Relaxed structures from a DFT study of these cases:
- a 2-atom Sb cluster on bare GaN(10-10)
- a single Sb adatom on bare GaN(10-10)
- a 3-atom Sb cluster on bare GaN(10-10)
- a 4-atom Sb cluster on bare GaN(10-10)
- a 5-atom Sb cluster on bare GaN(10-10)
- a 6-atom Sb cluster on bare GaN(10-10)

They can include metastable forms and reference structures, such as a clean host or a free molecule. Learned potentials proposed many of the starting structures, and made any amorphous part.

A slab (Ga48N48Sb6), relaxed in PBEsol with the first 48 atoms held:
102
Lattice="10.8451 0 0 -4.9375 9.0948 0 0 0 27.6" pbc="T T F"
N 8.517 0.959 2
N 0.464 2.475 2
N 3.256 3.991 2
N 6.048 5.507 2
N -2.005 7.022 2
N 0.787 8.538 2
Ga 1.319 0.9 2.248
Ga 4.111 2.416 2.248
Ga 6.903 3.932 2.248
Ga -1.15 5.448 2.248
Ga 1.642 6.964 2.248
Ga 4.434 8.479 2.248
Ga 6.825 0.746 2.797
Ga -1.228 2.262 2.797
Ga 1.564 3.778 2.797
Ga 4.356 5.293 2.797
Ga -3.697 6.809 2.797
Ga -0.904 8.325 2.797
N 3.105 0.939 2.882
N 5.898 2.455 2.882
N -2.156 3.97 2.882
N 0.637 5.486 2.882
N 3.429 7.002 2.882
N -4.624 8.518 2.882
N 7.118 0.207 4.729
N -0.935 1.723 4.729
N 1.857 3.238 4.729
N 4.649 4.754 4.729
N -3.404 6.27 4.729
N -0.612 7.786 4.729
Ga -0.011 0.02 4.779
Ga 2.781 1.536 4.779
Ga 5.573 3.052 4.779
Ga -2.48 4.567 4.779
Ga 0.312 6.083 4.779
Ga 3.105 7.599 4.779
N 1.699 0.199 5.649
Ga 8.215 1.514 5.622
N 4.491 1.715 5.649
Ga 0.162 3.03 5.622
N 7.284 3.231 5.649
Ga 2.955 4.546 5.622
N -0.77 4.747 5.649
Ga 5.747 6.062 5.622
N 2.023 6.263 5.649
Ga -2.306 7.578 5.622
N 4.815 7.778 5.649
Ga 0.486 9.093 5.622
Ga 1.399 0.759 7.515
N 8.511 0.965 7.492
Ga 4.18 2.295 7.501
N 0.478 2.479 7.472
Ga 6.975 3.797 7.5
N 3.245 3.995 7.486
Ga -1.084 5.325 7.487
N 6.043 5.502 7.482
Ga 1.724 6.831 7.477
N -2.018 7.033 7.495
Ga 4.517 8.343 7.51
N 0.771 8.531 7.469
Ga 6.787 0.746 8.366
N 3.103 0.994 8.432
Ga -1.201 2.279 8.373
N 5.888 2.474 8.427
Ga 1.558 3.778 8.425
N -2.158 3.988 8.405
Ga 4.341 5.307 8.408
N 0.636 5.503 8.363
Ga 7.106 6.836 8.402
N 3.405 7.015 8.389
Ga -0.926 8.373 8.392
N -4.637 8.551 8.412
N 7.078 0.134 10.216
N -0.859 1.714 10.241
Ga -2.473 4.588 10.23
N 4.633 4.738 10.239
Ga 0.361 6.117 10.153
N -0.59 7.813 10.235
Ga 2.763 1.506 10.323
Ga 5.567 3.044 10.274
N 1.804 3.226 10.289
N 7.406 6.244 10.266
Ga 3.186 7.55 10.262
Ga -4.904 9.044 10.357
Ga 8.227 1.475 10.793
Ga -2.361 7.66 10.993
N 7.369 3.151 11.083
N -0.755 4.853 11.078
N 4.81 7.766 11.148
N 1.731 0.181 11.166
Ga 2.949 4.504 11.247
Ga 5.683 6.092 11.242
N 2.023 6.242 11.172
N 4.513 1.751 11.283
Ga 0.117 3.07 11.271
Ga 0.493 9.074 11.321
Sb -1.057 5.772 12.967
Sb 1.488 7.178 13.021
Sb 3.874 2.816 13.12
Sb 7.444 2.78 13.219
Sb 5.741 4.956 13.725
Sb -0.583 3.158 13.91

A slab (Ga48N48Sb6), relaxed in rev-vdW-DF2 with the first 48 atoms held:
102
Lattice="10.8451 0 0 -4.9375 9.0948 0 0 0 27.6" pbc="T T F"
N 8.517 0.959 2
N 0.464 2.475 2
N 3.256 3.991 2
N 6.048 5.507 2
N -2.005 7.022 2
N 0.787 8.538 2
Ga 1.319 0.9 2.248
Ga 4.111 2.416 2.248
Ga 6.903 3.932 2.248
Ga -1.15 5.448 2.248
Ga 1.642 6.964 2.248
Ga 4.434 8.479 2.248
Ga 6.825 0.746 2.797
Ga -1.228 2.262 2.797
Ga 1.564 3.778 2.797
Ga 4.356 5.293 2.797
Ga -3.697 6.809 2.797
Ga -0.904 8.325 2.797
N 3.105 0.939 2.882
N 5.898 2.455 2.882
N -2.156 3.97 2.882
N 0.637 5.486 2.882
N 3.429 7.002 2.882
N -4.624 8.518 2.882
N 7.118 0.207 4.729
N -0.935 1.723 4.729
N 1.857 3.238 4.729
N 4.649 4.754 4.729
N -3.404 6.27 4.729
N -0.612 7.786 4.729
Ga -0.011 0.02 4.779
Ga 2.781 1.536 4.779
Ga 5.573 3.052 4.779
Ga -2.48 4.567 4.779
Ga 0.312 6.083 4.779
Ga 3.105 7.599 4.779
N 1.699 0.199 5.649
Ga 8.215 1.514 5.622
N 4.491 1.715 5.649
Ga 0.162 3.03 5.622
N 7.284 3.231 5.649
Ga 2.955 4.546 5.622
N -0.77 4.747 5.649
Ga 5.747 6.062 5.622
N 2.023 6.263 5.649
Ga -2.306 7.578 5.622
N 4.815 7.778 5.649
Ga 0.486 9.093 5.622
Ga 1.4 0.755 7.533
N 8.512 0.965 7.505
Ga 4.181 2.291 7.52
N 0.477 2.48 7.486
Ga 6.977 3.793 7.519
N 3.246 3.995 7.502
Ga -1.083 5.321 7.507
N 6.042 5.503 7.498
Ga 1.727 6.826 7.496
N -2.018 7.033 7.51
Ga 4.52 8.34 7.528
N 0.771 8.53 7.483
Ga 6.79 0.742 8.397
Ga -1.201 2.277 8.405
N -2.159 3.99 8.446
Ga 4.345 5.301 8.445
N 0.635 5.504 8.402
Ga 7.109 6.83 8.437
N 3.407 7.014 8.424
Ga -0.922 8.366 8.426
N 3.103 0.991 8.467
N 5.888 2.474 8.464
Ga 1.559 3.775 8.456
N -4.636 8.55 8.451
Ga 0.362 6.109 10.209
N 7.074 0.132 10.258
N -0.857 1.717 10.283
Ga 5.57 3.04 10.326
N 1.807 3.227 10.332
Ga -2.469 4.582 10.288
N 4.636 4.739 10.292
N 7.404 6.242 10.319
Ga 3.187 7.547 10.307
N -0.59 7.81 10.285
Ga 2.766 1.503 10.37
Ga -4.902 9.044 10.41
Ga 8.232 1.464 10.864
Ga -2.359 7.657 11.07
N 1.73 0.188 11.246
N 7.369 3.147 11.166
N -0.753 4.849 11.16
N 2.024 6.246 11.244
N 4.802 7.776 11.224
Ga 0.126 3.057 11.342
Ga 2.949 4.499 11.315
Ga 5.682 6.09 11.325
N 4.511 1.753 11.354
Ga 0.495 9.069 11.392
Sb -1.049 5.767 13.072
Sb 1.514 7.192 13.113
Sb 3.848 2.804 13.21
Sb 7.442 2.759 13.319
Sb 5.735 4.973 13.837
Sb -0.548 3.118 14.004

A slab (Ga48N48Sb6), relaxed in PBEsol with the first 48 atoms held:
102
Lattice="10.8451 0 0 -4.9375 9.0948 0 0 0 27.6" pbc="T T F"
N 8.517 0.959 2
N 0.464 2.475 2
N 3.256 3.991 2
N 6.048 5.507 2
N -2.005 7.022 2
N 0.787 8.538 2
Ga 1.319 0.9 2.248
Ga 4.111 2.416 2.248
Ga 6.903 3.932 2.248
Ga -1.15 5.448 2.248
Ga 1.642 6.964 2.248
Ga 4.434 8.479 2.248
Ga 6.825 0.746 2.797
Ga -1.228 2.262 2.797
Ga 1.564 3.778 2.797
Ga 4.356 5.293 2.797
Ga -3.697 6.809 2.797
Ga -0.904 8.325 2.797
N 3.105 0.939 2.882
N 5.898 2.455 2.882
N -2.156 3.97 2.882
N 0.637 5.486 2.882
N 3.429 7.002 2.882
N -4.624 8.518 2.882
N 7.118 0.207 4.729
N -0.935 1.723 4.729
N 1.857 3.238 4.729
N 4.649 4.754 4.729
N -3.404 6.27 4.729
N -0.612 7.786 4.729
Ga -0.011 0.02 4.779
Ga 2.781 1.536 4.779
Ga 5.573 3.052 4.779
Ga -2.48 4.567 4.779
Ga 0.312 6.083 4.779
Ga 3.105 7.599 4.779
N 1.699 0.199 5.649
Ga 8.215 1.514 5.622
N 4.491 1.715 5.649
Ga 0.162 3.03 5.622
N 7.284 3.231 5.649
Ga 2.955 4.546 5.622
N -0.77 4.747 5.649
Ga 5.747 6.062 5.622
N 2.023 6.263 5.649
Ga -2.306 7.578 5.622
N 4.815 7.778 5.649
Ga 0.486 9.093 5.622
Ga 1.391 0.766 7.507
N 8.505 0.957 7.471
Ga 4.179 2.285 7.492
N 0.472 2.483 7.471
Ga 6.974 3.803 7.491
N 3.242 3.991 7.492
Ga -1.08 5.318 7.491
N 6.034 5.507 7.479
Ga 1.715 6.835 7.492
N -1.997 7.034 7.479
Ga 4.508 8.346 7.507
N 0.795 8.55 7.492
Ga 6.84 0.749 8.437
N 3.101 0.986 8.422
Ga -1.227 2.26 8.372
N 5.895 2.461 8.394
Ga 1.553 3.767 8.437
N -2.164 3.986 8.402
Ga 4.323 5.321 8.392
N 0.632 5.492 8.393
Ga -3.718 6.849 8.362
N 3.392 7.032 8.422
Ga -0.909 8.368 8.393
N -4.641 8.549 8.397
N -0.939 1.73 10.175
Ga 5.561 3.006 10.198
Ga -2.472 4.553 10.222
N 4.631 4.723 10.225
Ga 0.358 6.069 10.198
N -3.39 6.246 10.193
N -0.576 7.784 10.225
N 7.153 0.237 10.322
Ga 2.739 1.483 10.301
N 1.813 3.225 10.322
Ga 3.172 7.606 10.301
Ga -4.935 9.089 10.319
Ga 5.711 6.142 11.04
Ga -2.354 7.651 11.04
N 1.705 0.175 11.149
N 4.832 7.76 11.149
N 4.511 1.693 11.223
N 7.24 3.256 11.188
N -0.767 4.798 11.188
N 2.03 6.234 11.222
Ga 8.295 1.542 11.275
Ga 0.096 2.979 11.275
Ga 2.979 4.487 11.269
Ga 0.522 9.042 11.27
Sb 6.508 4.232 12.906
Sb -1.186 5.942 12.906
Sb 4.044 2.669 13.065
Sb 1.467 7.157 13.065
Sb -0.916 1.69 13.446
Sb -2.111 3.889 14.684

A slab (Ga48N48Sb6), relaxed in rev-vdW-DF2 with the first 48 atoms held:
102
Lattice="10.8451 0 0 -4.9375 9.0948 0 0 0 27.6" pbc="T T F"
N 8.517 0.959 2
N 0.464 2.475 2
N 3.256 3.991 2
N 6.048 5.507 2
N -2.005 7.022 2
N 0.787 8.538 2
Ga 1.319 0.9 2.248
Ga 4.111 2.416 2.248
Ga 6.903 3.932 2.248
Ga -1.15 5.448 2.248
Ga 1.642 6.964 2.248
Ga 4.434 8.479 2.248
Ga 6.825 0.746 2.797
Ga -1.228 2.262 2.797
Ga 1.564 3.778 2.797
Ga 4.356 5.293 2.797
Ga -3.697 6.809 2.797
Ga -0.904 8.325 2.797
N 3.105 0.939 2.882
N 5.898 2.455 2.882
N -2.156 3.97 2.882
N 0.637 5.486 2.882
N 3.429 7.002 2.882
N -4.624 8.518 2.882
N 7.118 0.207 4.729
N -0.935 1.723 4.729
N 1.857 3.238 4.729
N 4.649 4.754 4.729
N -3.404 6.27 4.729
N -0.612 7.786 4.729
Ga -0.011 0.02 4.779
Ga 2.781 1.536 4.779
Ga 5.573 3.052 4.779
Ga -2.48 4.567 4.779
Ga 0.312 6.083 4.779
Ga 3.105 7.599 4.779
N 1.699 0.199 5.649
Ga 8.215 1.514 5.622
N 4.491 1.715 5.649
Ga 0.162 3.03 5.622
N 7.284 3.231 5.649
Ga 2.955 4.546 5.622
N -0.77 4.747 5.649
Ga 5.747 6.062 5.622
N 2.023 6.263 5.649
Ga -2.306 7.578 5.622
N 4.815 7.778 5.649
Ga 0.486 9.093 5.622
Ga 1.392 0.762 7.524
N 8.506 0.958 7.486
Ga 4.181 2.28 7.51
N 0.471 2.483 7.486
Ga 6.976 3.799 7.51
N 3.242 3.991 7.507
Ga -1.079 5.314 7.51
N 6.035 5.507 7.494
Ga 1.718 6.831 7.51
N -1.998 7.034 7.495
Ga 4.51 8.343 7.524
N 0.794 8.55 7.507
Ga -1.226 2.258 8.409
N 5.895 2.462 8.432
N -2.164 3.987 8.442
Ga 4.327 5.314 8.428
N 0.632 5.492 8.432
Ga -3.715 6.843 8.397
Ga -0.905 8.361 8.428
N -4.641 8.548 8.434
Ga 6.843 0.746 8.469
N 3.101 0.983 8.456
Ga 1.555 3.763 8.469
N 3.394 7.03 8.456
N -0.942 1.734 10.226
N -3.391 6.245 10.244
Ga 2.742 1.48 10.346
Ga 5.567 3.001 10.252
Ga -2.468 4.546 10.279
N 4.632 4.722 10.277
Ga 0.359 6.062 10.252
Ga 3.173 7.601 10.346
N -0.575 7.783 10.277
N 7.153 0.235 10.366
N 1.814 3.225 10.366
Ga -4.935 9.089 10.366
Ga 5.712 6.14 11.115
Ga -2.353 7.649 11.115
N 1.702 0.182 11.223
N 4.827 7.766 11.223
N 4.51 1.692 11.29
N 7.24 3.255 11.268
Ga 2.979 4.48 11.341
N -0.766 4.796 11.268
N 2.032 6.235 11.29
Ga 0.528 9.037 11.342
Ga 8.299 1.53 11.352
Ga 0.105 2.969 11.352
Sb 6.501 4.224 13.009
Sb -1.175 5.944 13.009
Sb 4.021 2.645 13.154
Sb 1.5 7.163 13.154
Sb -0.893 1.647 13.537
Sb -2.099 3.868 14.803
